Relaxed surfaces of Mn4Co5Ga (P4/mmm)

Miller indices refer to the conventional cell with roughly a = 2.9 Å, c = 14.2 Å. A slab's termination, or an adsorbate's site, needn't be the most stable one. Unless it was free, the lattice is the bulk crystal's, which may come from another functional.

A (001) slab with Co3Ga3Mn2 beyond the crystal's formula (Co28Ga8Mn22), relaxed in r2SCAN:
58
Lattice="4.0473 0 0 0 4.0473 0 0 0 53.9007" pbc="T T F"
Mn 2.024 2.024 7.115
Ga 0 0 7.218
Co 2.024 0 8.523
Co 0 2.024 8.523
Mn 0 0 9.975
Mn 2.024 2.024 9.97
Co 2.024 0 11.393
Co 0 2.024 11.393
Ga 0 0 12.803
Ga 2.024 2.024 12.807
Co 2.024 0 14.211
Co 0 2.024 14.211
Mn 0 0 15.639
Mn 2.024 2.024 15.64
Co 2.024 0 17.053
Co 0 2.024 17.053
Mn 0 0 18.462
Mn 2.024 2.024 18.462
Co 2.024 0 19.874
Co 0 2.024 19.874
Mn 0 0 21.287
Mn 2.024 2.024 21.287
Co 2.024 0 22.696
Co 0 2.024 22.696
Mn 0 0 24.11
Mn 2.024 2.024 24.11
Co 2.024 0 25.537
Co 0 2.024 25.537
Ga 0 0 26.95
Ga 2.024 2.024 26.95
Co 2.024 0 28.364
Co 0 2.024 28.364
Mn 0 0 29.791
Mn 2.024 2.024 29.791
Co 2.024 0 31.205
Co 0 2.024 31.205
Mn 0 0 32.614
Mn 2.024 2.024 32.614
Co 2.024 0 34.027
Co 0 2.024 34.027
Mn 0 0 35.439
Mn 2.024 2.024 35.439
Co 2.024 0 36.847
Co 0 2.024 36.847
Mn 0 0 38.262
Mn 2.024 2.024 38.261
Co 2.024 0 39.689
Co 0 2.024 39.689
Ga 0 0 41.098
Ga 2.024 2.024 41.093
Co 2.024 0 42.507
Co 0 2.024 42.507
Mn 0 0 43.926
Mn 2.024 2.024 43.93
Co 2.024 0 45.379
Co 0 2.024 45.379
Ga 0 0 46.684
Mn 2.024 2.024 46.786

A (001) slab with Co4Ga3Mn2 beyond the crystal's formula (Co14Ga5Mn10), relaxed in r2SCAN:
29
Lattice="2.8619 0 0 0 2.8619 0 0 0 53.9007" pbc="T T F"
Ga 0 0 7.188
Co 1.431 1.431 8.475
Mn 0 0 9.95
Co 1.431 1.431 11.369
Ga 0 0 12.789
Co 1.431 1.431 14.198
Mn 0 0 15.631
Co 1.431 1.431 17.045
Mn 0 0 18.455
Co 1.431 1.431 19.869
Mn 0 0 21.283
Co 1.431 1.431 22.693
Mn 0 0 24.108
Co 1.431 1.431 25.535
Ga 0 0 26.95
Co 1.431 1.431 28.366
Mn 0 0 29.793
Co 1.431 1.431 31.208
Mn 0 0 32.618
Co 1.431 1.431 34.032
Mn 0 0 35.445
Co 1.431 1.431 36.856
Mn 0 0 38.27
Co 1.431 1.431 39.703
Ga 0 0 41.112
Co 1.431 1.431 42.532
Mn 0 0 43.951
Co 1.431 1.431 45.424
Ga 0 0 46.711

A (001) slab with Co4Ga4Mn2 beyond the crystal's formula (Co24Ga8Mn18), relaxed in r2SCAN:
50
Lattice="4.0473 0 0 0 4.0473 0 0 0 48.2561" pbc="T T F"
Mn 2.024 2.024 7.133
Ga 0 0 7.248
Co 2.024 0 8.545
Co 0 2.024 8.545
Ga 0 0 10.048
Ga 2.024 2.024 9.99
Co 2.024 0 11.392
Co 0 2.024 11.392
Mn 0 0 12.842
Mn 2.024 2.024 12.834
Co 2.024 0 14.248
Co 0 2.024 14.248
Mn 0 0 15.658
Mn 2.024 2.024 15.657
Co 2.024 0 17.066
Co 0 2.024 17.066
Mn 0 0 18.479
Mn 2.024 2.024 18.479
Co 2.024 0 19.884
Co 0 2.024 19.884
Mn 0 0 21.297
Mn 2.024 2.024 21.298
Co 2.024 0 22.719
Co 0 2.024 22.719
Ga 0 0 24.129
Ga 2.024 2.024 24.129
Co 2.024 0 25.539
Co 0 2.024 25.539
Mn 0 0 26.961
Mn 2.024 2.024 26.961
Co 2.024 0 28.374
Co 0 2.024 28.374
Mn 0 0 29.779
Mn 2.024 2.024 29.78
Co 2.024 0 31.192
Co 0 2.024 31.192
Mn 0 0 32.6
Mn 2.024 2.024 32.601
Co 2.024 0 34.01
Co 0 2.024 34.01
Mn 0 0 35.416
Mn 2.024 2.024 35.425
Co 2.024 0 36.866
Co 0 2.024 36.866
Ga 0 0 38.21
Ga 2.024 2.024 38.269
Co 2.024 0 39.714
Co 0 2.024 39.714
Ga 0 0 41.01
Mn 2.024 2.024 41.125

A (001) slab with Co2Ga2Mn2 beyond the crystal's formula (Co22Ga6Mn18, net moment 10.9 μB), relaxed in r2SCAN:
46
Lattice="4.0473 0 0 0 4.0473 0 0 0 45.4006" pbc="T T F"
Mn 2.024 2.024 7.119
Ga 0 0 7.228
Co 2.024 0 8.536
Co 0 2.024 8.536
Mn 0 0 9.988
Mn 2.024 2.024 9.983
Co 2.024 0 11.389
Co 0 2.024 11.389
Mn 0 0 12.8
Mn 2.024 2.024 12.802
Co 2.024 0 14.216
Co 0 2.024 14.216
Ga 0 0 15.634
Ga 2.024 2.024 15.632
Co 2.024 0 17.039
Co 0 2.024 17.039
Mn 0 0 18.467
Mn 2.024 2.024 18.466
Co 2.024 0 19.88
Co 0 2.024 19.88
Mn 0 0 21.288
Mn 2.024 2.024 21.288
Co 2.024 0 22.7
Co 0 2.024 22.7
Mn 0 0 24.112
Mn 2.024 2.024 24.112
Co 2.024 0 25.521
Co 0 2.024 25.521
Mn 0 0 26.934
Mn 2.024 2.024 26.934
Co 2.024 0 28.361
Co 0 2.024 28.361
Ga 0 0 29.767
Ga 2.024 2.024 29.769
Co 2.024 0 31.184
Co 0 2.024 31.184
Mn 0 0 32.601
Mn 2.024 2.024 32.599
Co 2.024 0 34.011
Co 0 2.024 34.011
Mn 0 0 35.412
Mn 2.024 2.024 35.418
Co 2.024 0 36.864
Co 0 2.024 36.864
Ga 0 0 38.172
Mn 2.024 2.024 38.281

A (001) slab with CoGaMn2 beyond the crystal's formula (Co26Ga6Mn22, net moment 27 μB), relaxed in r2SCAN:
54
Lattice="4.0473 0 0 0 4.0473 0 0 0 51.0452" pbc="T T F"
Mn 2.024 2.024 7.117
Ga 0 0 7.22
Co 2.024 0 8.536
Co 0 2.024 8.536
Mn 0 0 9.986
Mn 2.024 2.024 9.981
Co 2.024 0 11.39
Co 0 2.024 11.39
Mn 0 0 12.804
Mn 2.024 2.024 12.807
Co 2.024 0 14.21
Co 0 2.024 14.21
Mn 0 0 15.623
Mn 2.024 2.024 15.623
Co 2.024 0 17.04
Co 0 2.024 17.04
Ga 0 0 18.455
Ga 2.024 2.024 18.456
Co 2.024 0 19.863
Co 0 2.024 19.863
Mn 0 0 21.289
Mn 2.024 2.024 21.29
Co 2.024 0 22.703
Co 0 2.024 22.703
Mn 0 0 24.111
Mn 2.024 2.024 24.111
Co 2.024 0 25.523
Co 0 2.024 25.523
Mn 0 0 26.934
Mn 2.024 2.024 26.934
Co 2.024 0 28.342
Co 0 2.024 28.342
Mn 0 0 29.756
Mn 2.024 2.024 29.756
Co 2.024 0 31.182
Co 0 2.024 31.182
Ga 0 0 32.59
Ga 2.024 2.024 32.589
Co 2.024 0 34.005
Co 0 2.024 34.005
Mn 0 0 35.422
Mn 2.024 2.024 35.422
Co 2.024 0 36.836
Co 0 2.024 36.836
Mn 0 0 38.242
Mn 2.024 2.024 38.239
Co 2.024 0 39.655
Co 0 2.024 39.655
Mn 0 0 41.059
Mn 2.024 2.024 41.064
Co 2.024 0 42.509
Co 0 2.024 42.509
Ga 0 0 43.826
Mn 2.024 2.024 43.929

A (001) slab with Mn2 beyond the crystal's formula (Co20Ga4Mn18, net moment 8.8 μB), relaxed in r2SCAN:
42
Lattice="4.0473 0 0 0 4.0473 0 0 0 42.5765" pbc="T T F"
Mn 0 0 7.127
Ga 2.024 2.024 7.229
Co 2.024 0 8.548
Co 0 2.024 8.548
Mn 0 0 9.994
Mn 2.024 2.024 9.998
Co 2.024 0 11.406
Co 0 2.024 11.406
Mn 0 0 12.82
Mn 2.024 2.024 12.817
Co 2.024 0 14.226
Co 0 2.024 14.226
Mn 0 0 15.641
Mn 2.024 2.024 15.641
Co 2.024 0 17.044
Co 0 2.024 17.044
Mn 0 0 18.459
Mn 2.024 2.024 18.458
Co 2.024 0 19.88
Co 0 2.024 19.88
Ga 0 0 21.29
Ga 2.024 2.024 21.289
Co 2.024 0 22.701
Co 0 2.024 22.701
Mn 0 0 24.12
Mn 2.024 2.024 24.12
Co 2.024 0 25.533
Co 0 2.024 25.533
Mn 0 0 26.938
Mn 2.024 2.024 26.937
Co 2.024 0 28.352
Co 0 2.024 28.352
Mn 0 0 29.761
Mn 2.024 2.024 29.757
Co 2.024 0 31.169
Co 0 2.024 31.169
Mn 0 0 32.582
Mn 2.024 2.024 32.574
Co 2.024 0 33.993
Co 0 2.024 33.993
Ga 2.024 2.024 35.316
Mn 0 0 35.537

A (001) slab with Co2Ga3Mn2 beyond the crystal's formula (Co12Ga5Mn10), relaxed in r2SCAN:
27
Lattice="2.8619 0 0 0 2.8619 0 0 0 51.0854" pbc="T T F"
Ga 1.431 1.431 6.945
Mn 0 0 8.558
Co 1.431 1.431 9.968
Ga 0 0 11.413
Co 1.431 1.431 12.807
Mn 0 0 14.244
Co 1.431 1.431 15.655
Mn 0 0 17.064
Co 1.431 1.431 18.475
Mn 0 0 19.887
Co 1.431 1.431 21.295
Mn 0 0 22.707
Co 1.431 1.431 24.13
Ga 0 0 25.543
Co 1.431 1.431 26.955
Mn 0 0 28.378
Co 1.431 1.431 29.791
Mn 0 0 31.198
Co 1.431 1.431 32.61
Mn 0 0 34.021
Co 1.431 1.431 35.43
Mn 0 0 36.842
Co 1.431 1.431 38.278
Ga 0 0 39.673
Co 1.431 1.431 41.118
Mn 0 0 42.527
Ga 1.431 1.431 44.14

A (001) slab with Co4Ga3Mn4 beyond the crystal's formula (Co9Ga4Mn8, net moment 0.3 μB), relaxed in r2SCAN:
21
Lattice="2.8619 0 0 0 2.8619 0 0 0 42.5765" pbc="T T F"
Ga 1.431 1.431 6.956
Mn 0 0 8.55
Co 1.431 1.431 9.941
Mn 0 0 11.391
Co 1.431 1.431 12.816
Ga 0 0 14.224
Co 1.431 1.431 15.638
Mn 0 0 17.058
Co 1.431 1.431 18.47
Mn 0 0 19.877
Co 1.431 1.431 21.288
Mn 0 0 22.699
Co 1.431 1.431 24.106
Mn 0 0 25.518
Co 1.431 1.431 26.939
Ga 0 0 28.352
Co 1.431 1.431 29.761
Mn 0 0 31.186
Co 1.431 1.431 32.635
Mn 0 0 34.026
Ga 1.431 1.431 35.621
